Relaxed structures from a DFT study of O on As's site at the As core of the 30° Shockley partial in GaAs (F-43m)

They can include metastable forms and reference structures, such as a clean host or a free molecule. Learned potentials proposed many of the starting structures, and made any amorphous part.

The defect in the dipole's cell (As287Ga288O, charge -1), relaxed in r2SCAN:
576
Lattice="21.4436 -19.6645 0.9696 20.3312 19.6645 -0.8532 0 0 16.0337" pbc="T T T"
As 12.493 9.396 -0.364
Ga 28.726 10.26 -0.275
As 17.182 6.121 -0.189
As 24.15 6.128 -0.152
Ga 19.504 6.936 -0.152
Ga 26.456 6.951 -0.202
As 19.488 9.391 -0.164
As 26.431 9.406 -0.203
Ga 14.826 10.208 -0.235
Ga 21.807 10.211 -0.155
As 14.858 12.671 -0.206
Ga 17.226 3.667 -0.123
Ga 24.211 3.673 -0.1
As 21.82 12.666 -0.117
Ga 17.19 13.485 -0.13
Ga 24.133 13.491 -0.143
As 24.172 15.943 -0.069
As 17.26 15.942 -0.043
Ga 19.595 16.775 -0.014
As 12.805 -0.435 0.122
Ga 15.092 0.381 0.082
Ga 26.858 -2.859 0.233
Ga 12.944 -2.87 0.277
As 31.644 -3.585 0.393
Ga 10.697 -6.14 0.539
Ga 31.624 -6.068 0.492
As 8.396 -6.965 0.612
As 10.668 -3.699 0.558
Ga 6.143 -2.882 0.709
Ga 34.003 -2.806 0.861
As 6.366 -0.435 0.873
Ga 4.08 0.412 1.009
As 41.242 -0.427 1.105
Ga 38.95 0.411 1.164
As 4.259 2.869 1.21
As 34.167 -0.363 1.281
Ga 6.628 3.627 1.283
As 6.657 6.102 1.38
Ga 34.49 3.754 1.507
As 34.524 6.197 1.539
Ga 8.989 6.917 1.543
Ga 11.329 10.249 1.611
As 11.284 2.662 1.653
As 32.19 2.999 1.676
As 13.641 6.049 1.71
Ga 29.906 7.008 1.675
As 29.889 9.448 1.7
Ga 13.644 3.555 1.778
Ga 27.675 3.683 1.849
As 27.62 6.14 1.792
Ga 15.975 6.898 1.797
As 15.983 9.369 1.781
As 22.97 9.401 1.845
Ga 18.312 10.195 1.837
Ga 25.283 10.231 1.81
As 25.292 12.69 1.846
As 18.417 2.851 1.9
As 25.377 2.857 1.907
Ga 20.731 3.668 1.914
As 20.676 6.123 1.858
Ga 22.99 6.944 1.852
As 18.339 12.657 1.875
Ga 20.662 13.481 1.896
As 23.21 -0.422 2.041
As 30.043 -0.407 1.952
Ga 11.208 0.151 1.982
Ga 25.512 0.403 2.004
As 20.723 15.939 1.98
Ga 23.046 16.769 1.963
As 16.244 -0.423 2.102
Ga 18.544 0.402 2.059
As 18.74 -16.789 2.211
Ga 21.056 -15.963 2.178
As 21.038 -3.688 2.184
Ga 16.381 -2.873 2.211
Ga 23.35 -2.874 2.186
As 21.113 -13.507 2.252
Ga 16.499 -12.666 2.314
Ga 23.435 -12.692 2.262
As 16.501 -10.217 2.336
As 23.454 -10.234 2.288
Ga 18.811 -9.405 2.291
Ga 25.78 -9.424 2.331
As 18.787 -6.953 2.272
As 25.77 -6.965 2.303
Ga 21.099 -6.141 2.254
As 14.085 -3.688 2.297
As 28.051 -3.68 2.28
Ga 30.372 -2.821 2.318
Ga 14.148 -6.135 2.353
Ga 28.094 -6.138 2.374
Ga 32.171 0.657 2.375
As 30.451 -10.266 2.477
Ga 11.868 -9.41 2.469
As 11.85 -6.964 2.506
As 32.795 -6.937 2.532
Ga 9.526 -2.673 2.543
Ga 7.27 -6.132 2.632
O 9.516 -0.712 2.601
As 7.276 -3.667 2.699
Ga 35.137 -6.151 2.755
As 35.194 -3.692 2.843
Ga 7.795 0.2 2.829
Ga 37.552 -2.89 2.939
As 2.881 -0.432 2.967
Ga 0.589 0.415 3.029
As 37.797 -0.436 3.148
Ga 35.513 0.369 3.246
As 7.853 2.707 3.265
As 35.619 2.86 3.461
Ga 10.162 3.579 3.596
As 10.164 6.063 3.582
Ga 33.375 7.003 3.562
As 12.494 9.394 3.641
Ga 31.082 3.852 3.69
As 31.048 6.267 3.681
Ga 12.488 6.914 3.687
Ga 28.733 10.234 3.724
As 14.886 2.824 3.826
As 28.839 2.864 3.84
As 17.171 6.107 3.817
Ga 26.46 6.952 3.801
As 19.483 9.384 3.842
As 26.43 9.404 3.802
Ga 14.823 10.212 3.771
As 14.848 12.677 3.803
As 21.908 2.851 3.926
Ga 17.217 3.65 3.878
Ga 24.211 3.67 3.905
As 24.154 6.125 3.853
Ga 19.496 6.927 3.852
Ga 21.802 10.206 3.851
As 21.817 12.662 3.889
Ga 17.181 13.485 3.881
Ga 24.133 13.487 3.866
As 24.175 15.941 3.949
Ga 14.944 0.376 4.035
Ga 22.046 0.399 4.034
Ga 28.91 0.382 3.976
As 17.24 15.943 3.975
Ga 19.572 16.774 3.996
As 12.592 -0.463 4.085
As 19.75 -0.422 4.05
As 26.624 -0.422 4.051
As 22.202 -16.787 4.174
Ga 17.584 -15.964 4.232
Ga 24.537 -15.967 4.182
As 17.567 -3.692 4.209
As 24.529 -3.696 4.214
Ga 19.867 -2.873 4.177
Ga 26.846 -2.867 4.248
As 17.641 -13.505 4.3
As 24.595 -13.509 4.267
Ga 19.953 -12.687 4.264
Ga 26.931 -12.705 4.33
As 19.967 -10.23 4.291
As 26.956 -10.238 4.349
Ga 22.284 -9.415 4.288
As 15.323 -6.959 4.337
As 22.266 -6.96 4.267
Ga 24.587 -6.15 4.291
Ga 17.627 -6.141 4.278
Ga 12.92 -2.879 4.312
As 13.043 -10.225 4.439
Ga 15.346 -9.406 4.351
As 29.299 -6.938 4.404
As 31.66 -3.584 4.397
Ga 29.288 -9.414 4.454
Ga 10.66 -6.117 4.497
Ga 31.63 -6.068 4.497
As 10.616 -3.64 4.526
As 8.382 -6.984 4.617
Ga 6.154 -2.895 4.757
As 6.441 -0.447 4.84
Ga 34.042 -2.844 4.854
Ga 4.115 0.407 4.939
Ga 32.255 0.652 4.86
As 41.175 -0.425 5.122
Ga 38.883 0.413 5.2
As 4.264 2.862 5.204
Ga 6.631 3.617 5.249
As 34.38 -0.428 5.276
As 6.659 6.097 5.355
Ga 34.51 3.758 5.485
As 34.532 6.199 5.545
Ga 8.988 6.915 5.548
As 32.227 2.978 5.639
Ga 11.328 10.247 5.617
As 11.377 2.767 5.697
As 13.671 6.103 5.726
Ga 29.9 7.011 5.713
As 29.887 9.447 5.719
Ga 13.705 3.635 5.803
Ga 27.666 3.685 5.827
As 27.614 6.141 5.799
Ga 16 6.926 5.808
As 15.995 9.388 5.786
Ga 18.321 10.203 5.844
Ga 25.266 10.196 5.82
As 30.24 -0.349 5.946
As 18.418 2.849 5.9
As 25.37 2.855 5.915
Ga 20.732 3.662 5.918
As 20.671 6.116 5.863
Ga 22.985 6.93 5.856
As 22.956 9.383 5.852
As 25.256 12.644 5.859
As 18.343 12.661 5.879
Ga 20.664 13.484 5.9
As 16.25 -0.427 6.016
Ga 18.551 0.398 6.015
Ga 25.477 0.401 6.041
As 20.716 15.941 5.982
Ga 23.032 16.78 5.965
As 23.187 -0.426 6.065
As 18.723 -16.787 6.222
Ga 21.043 -15.96 6.187
As 21.035 -3.69 6.196
Ga 16.4 -2.874 6.202
Ga 23.346 -2.876 6.197
Ga 11.607 0.344 6.213
As 21.106 -13.504 6.261
Ga 16.504 -12.665 6.319
Ga 23.428 -12.685 6.268
As 16.502 -10.216 6.347
As 23.453 -10.227 6.295
Ga 18.811 -9.406 6.301
Ga 25.781 -9.415 6.339
As 18.787 -6.955 6.284
As 25.776 -6.954 6.31
Ga 14.158 -6.163 6.346
Ga 21.098 -6.142 6.265
As 14.115 -3.716 6.281
As 28.074 -3.66 6.284
Ga 30.4 -2.783 6.316
Ga 11.872 -9.431 6.447
As 11.858 -6.99 6.444
Ga 28.104 -6.123 6.379
As 30.451 -10.269 6.483
As 32.791 -6.938 6.542
Ga 7.228 -6.213 6.65
As 7.226 -3.78 6.734
Ga 9.527 -3.012 6.652
Ga 35.131 -6.15 6.774
As 35.177 -3.689 6.878
As 2.885 -0.419 6.919
Ga 37.53 -2.878 6.958
Ga 0.594 0.416 6.994
Ga 7.348 0.413 6.969
As 37.712 -0.416 7.199
As 9.514 -0.623 7.27
Ga 35.416 0.449 7.335
As 7.766 2.835 7.301
As 35.599 2.909 7.484
Ga 10.156 3.591 7.619
As 10.155 6.074 7.595
Ga 33.37 7 7.571
Ga 31.083 3.732 7.677
As 31.067 6.184 7.681
Ga 12.486 6.928 7.699
As 12.494 9.404 7.651
Ga 28.722 10.225 7.738
As 14.942 2.846 7.838
As 28.81 2.886 7.839
As 17.191 6.128 7.827
Ga 26.453 6.936 7.813
As 26.424 9.386 7.813
Ga 14.829 10.212 7.779
As 14.856 12.674 7.809
Ga 28.995 0.441 7.912
As 21.903 2.848 7.936
Ga 17.252 3.675 7.889
Ga 24.209 3.667 7.914
As 24.146 6.12 7.863
Ga 19.511 6.937 7.862
As 19.487 9.391 7.852
Ga 21.803 10.205 7.861
As 21.806 12.659 7.899
Ga 17.188 13.487 7.886
Ga 24.116 13.477 7.876
As 26.693 -0.41 8.03
Ga 15.203 0.404 8.048
Ga 22.011 0.394 8.047
As 17.251 15.943 7.973
As 24.138 15.93 7.952
Ga 19.582 16.777 8.003
As 12.959 -0.464 8.111
As 19.708 -0.42 8.056
As 22.201 -16.787 8.173
Ga 17.581 -15.957 8.247
Ga 24.534 -15.963 8.183
As 17.559 -3.688 8.218
As 24.537 -3.687 8.221
Ga 19.86 -2.87 8.186
Ga 26.857 -2.859 8.249
As 17.638 -13.499 8.312
As 24.593 -13.507 8.266
Ga 19.951 -12.683 8.275
Ga 26.933 -12.717 8.322
As 19.968 -10.227 8.301
As 26.956 -10.245 8.349
Ga 22.285 -9.412 8.297
As 22.27 -6.956 8.276
Ga 17.617 -6.141 8.286
Ga 24.591 -6.142 8.298
Ga 12.988 -2.921 8.3
Ga 15.337 -9.412 8.362
As 15.313 -6.964 8.35
As 29.295 -6.938 8.412
As 31.645 -3.584 8.409
As 13.025 -10.216 8.451
Ga 29.286 -9.414 8.459
Ga 10.731 -6.303 8.503
Ga 31.625 -6.068 8.507
As 10.759 -3.897 8.516
As 8.394 -7.01 8.625
Ga 6.104 -2.906 8.752
Ga 34.004 -2.805 8.878
As 6.142 -0.434 8.897
Ga 3.907 0.437 8.995
As 41.226 -0.424 9.116
Ga 38.938 0.412 9.177
As 4.226 2.881 9.224
As 34.172 -0.362 9.301
Ga 6.591 3.68 9.29
As 6.641 6.14 9.383
Ga 34.489 3.759 9.529
As 34.521 6.204 9.564
Ga 8.985 6.93 9.562
Ga 11.33 10.255 9.628
As 11.429 2.811 9.685
As 32.189 3.001 9.695
As 13.689 6.129 9.73
Ga 29.905 7 9.694
As 29.891 9.437 9.719
As 9.588 -0.621 9.794
Ga 13.744 3.671 9.803
As 27.617 6.136 9.81
Ga 16.015 6.944 9.816
As 16.001 9.402 9.798
Ga 25.271 10.204 9.826
As 18.43 2.855 9.917
As 25.374 2.855 9.925
Ga 20.739 3.669 9.93
Ga 27.673 3.679 9.867
As 20.678 6.122 9.875
Ga 22.989 6.936 9.869
As 22.961 9.389 9.861
Ga 18.326 10.212 9.855
As 18.341 12.669 9.893
As 25.267 12.654 9.86
Ga 20.662 13.487 9.915
As 30.045 -0.405 9.97
Ga 11.778 0.395 10.048
Ga 25.505 0.401 10.022
As 20.711 15.942 9.998
Ga 23.027 16.774 9.983
As 16.29 -0.419 10.103
As 23.201 -0.422 10.059
Ga 18.578 0.404 10.068
As 18.732 -16.788 10.226
Ga 21.046 -15.959 10.192
As 21.036 -3.686 10.203
Ga 16.41 -2.871 10.225
Ga 23.349 -2.873 10.204
As 21.109 -13.504 10.268
Ga 16.498 -12.666 10.334
Ga 23.431 -12.688 10.276
As 23.451 -10.231 10.303
Ga 18.809 -9.405 10.31
Ga 25.779 -9.422 10.342
As 18.784 -6.953 10.292
As 25.769 -6.962 10.317
Ga 21.097 -6.14 10.272
As 14.123 -3.711 10.315
As 28.051 -3.678 10.297
Ga 30.373 -2.82 10.335
As 16.499 -10.217 10.358
Ga 14.158 -6.16 10.367
Ga 28.094 -6.136 10.39
Ga 9.567 -3.006 10.446
Ga 32.174 0.658 10.394
As 30.45 -10.257 10.492
Ga 11.877 -9.436 10.493
As 11.865 -7 10.526
As 32.796 -6.932 10.549
Ga 7.24 -6.196 10.643
As 7.258 -3.756 10.698
Ga 35.138 -6.148 10.773
Ga 7.498 0.407 10.779
As 35.195 -3.69 10.861
Ga 37.552 -2.887 10.959
As 2.825 -0.426 10.998
Ga 0.549 0.418 11.055
As 37.805 -0.434 11.174
Ga 35.519 0.37 11.269
As 7.806 2.826 11.277
As 35.62 2.861 11.481
Ga 10.183 3.595 11.619
As 10.164 6.079 11.595
Ga 33.372 7.014 11.593
Ga 31.082 3.854 11.71
As 31.047 6.27 11.704
Ga 12.493 6.933 11.708
As 12.497 9.409 11.66
Ga 28.736 10.235 11.743
As 14.93 2.856 11.85
As 17.19 6.127 11.837
Ga 26.461 6.952 11.82
As 26.432 9.403 11.82
Ga 14.829 10.222 11.791
As 14.851 12.686 11.822
As 21.907 2.852 11.948
As 28.838 2.866 11.859
Ga 17.248 3.672 11.901
Ga 24.21 3.67 11.925
As 24.155 6.125 11.872
Ga 19.51 6.939 11.872
As 19.492 9.395 11.861
Ga 21.809 10.212 11.87
As 21.822 12.668 11.906
Ga 17.185 13.491 11.902
Ga 24.136 13.49 11.881
Ga 28.909 0.383 11.993
As 17.243 15.947 11.996
As 24.187 15.946 11.95
Ga 19.575 16.777 12.02
As 12.793 -0.437 12.128
As 19.743 -0.418 12.083
As 26.621 -0.421 12.069
Ga 15.085 0.409 12.075
Ga 22.041 0.399 12.058
As 22.186 -16.784 12.189
Ga 24.515 -15.955 12.202
As 17.568 -3.688 12.236
As 24.528 -3.696 12.233
Ga 19.869 -2.869 12.199
Ga 17.584 -15.964 12.252
As 17.642 -13.504 12.32
As 24.587 -13.5 12.284
Ga 19.955 -12.687 12.284
Ga 26.92 -12.686 12.346
As 19.967 -10.229 12.31
Ga 22.285 -9.415 12.307
As 22.265 -6.96 12.286
Ga 24.587 -6.152 12.309
Ga 17.623 -6.139 12.299
Ga 12.94 -2.886 12.299
Ga 26.845 -2.867 12.266
As 26.953 -10.225 12.364
Ga 15.343 -9.403 12.375
As 15.319 -6.958 12.366
As 29.3 -6.933 12.421
As 31.661 -3.582 12.415
As 13.036 -10.21 12.484
Ga 29.288 -9.408 12.471
Ga 10.68 -6.125 12.517
Ga 31.631 -6.067 12.515
As 10.644 -3.663 12.527
As 8.393 -6.985 12.63
Ga 6.174 -2.895 12.746
As 6.395 -0.436 12.826
Ga 34.044 -2.844 12.872
Ga 32.257 0.652 12.879
Ga 4.093 0.412 12.954
As 41.187 -0.424 13.169
Ga 38.892 0.412 13.233
As 4.25 2.871 13.213
As 34.382 -0.429 13.295
Ga 6.598 3.673 13.272
As 6.649 6.135 13.376
Ga 34.511 3.759 13.505
As 34.533 6.201 13.568
Ga 8.99 6.925 13.566
Ga 11.329 10.252 13.639
As 11.396 2.804 13.694
As 32.228 2.978 13.657
As 13.681 6.12 13.741
Ga 29.901 7.023 13.734
As 29.886 9.462 13.744
Ga 13.713 3.657 13.814
Ga 27.667 3.69 13.846
As 27.616 6.148 13.82
Ga 16.007 6.939 13.824
As 16.001 9.398 13.805
Ga 25.274 10.213 13.836
As 18.421 2.853 13.93
As 25.371 2.858 13.935
Ga 20.734 3.667 13.942
As 20.676 6.122 13.884
Ga 22.989 6.938 13.876
As 22.964 9.392 13.87
Ga 18.327 10.211 13.862
As 18.352 12.668 13.898
As 25.275 12.663 13.872
Ga 20.674 13.491 13.919
As 30.24 -0.349 13.962
As 20.736 15.948 13.998
Ga 23.059 16.786 13.978
As 16.251 -0.418 14.098
As 23.185 -0.424 14.088
Ga 11.577 0.367 14.096
Ga 18.551 0.402 14.064
Ga 25.475 0.403 14.06
As 18.725 -16.787 14.242
Ga 21.044 -15.961 14.211
As 21.034 -3.688 14.219
Ga 16.389 -2.867 14.225
Ga 23.345 -2.876 14.217
As 21.109 -13.505 14.282
Ga 16.505 -12.662 14.339
Ga 23.431 -12.686 14.293
As 23.455 -10.228 14.316
Ga 18.812 -9.404 14.32
As 18.785 -6.952 14.305
As 25.778 -6.956 14.33
Ga 21.097 -6.141 14.284
As 14.098 -3.696 14.306
As 28.074 -3.66 14.302
Ga 30.4 -2.784 14.333
As 16.502 -10.213 14.369
Ga 25.783 -9.418 14.362
Ga 14.147 -6.141 14.37
Ga 28.105 -6.123 14.398
As 30.452 -10.261 14.501
Ga 11.86 -9.381 14.492
As 11.834 -6.927 14.515
As 32.792 -6.934 14.561
Ga 9.544 -2.841 14.608
Ga 7.247 -6.174 14.655
As 7.272 -3.739 14.724
Ga 35.133 -6.149 14.794
As 35.18 -3.688 14.897
Ga 7.501 0.401 14.885
Ga 37.533 -2.878 14.979
As 2.952 -0.418 14.977
Ga 0.644 0.411 15.038
As 9.657 -0.514 15.214
As 37.715 -0.418 15.225
As 7.751 2.84 15.281
Ga 35.418 0.447 15.354
As 35.603 2.906 15.5
Ga 10.12 3.575 15.616
As 10.152 6.065 15.605
Ga 33.368 7.009 15.589
Ga 31.084 3.735 15.694
As 31.068 6.189 15.698
Ga 12.478 6.917 15.717
Ga 28.996 0.442 15.927
As 14.913 2.828 15.854
As 28.811 2.888 15.856
As 26.695 -0.41 16.046
As 21.905 2.851 15.958
As 19.708 -0.418 16.093
Ga 22.011 0.397 16.074
As 22.213 -16.789 16.195
Ga 24.546 -15.971 16.207
As 17.548 -3.684 16.242
As 24.539 -3.688 16.239
Ga 19.853 -2.869 16.208
Ga 17.585 -15.958 16.267
As 17.641 -13.501 16.33
As 24.6 -13.513 16.29
Ga 19.954 -12.684 16.294
As 19.971 -10.228 16.319
Ga 22.288 -9.413 16.316
As 22.272 -6.957 16.293
Ga 17.612 -6.136 16.306
Ga 24.593 -6.144 16.316
Ga 26.939 -12.721 16.361
As 26.959 -10.249 16.377
Ga 15.335 -9.4 16.381
As 15.305 -6.951 16.372
As 29.296 -6.939 16.431
As 13.023 -10.204 16.473
Ga 29.287 -9.416 16.48
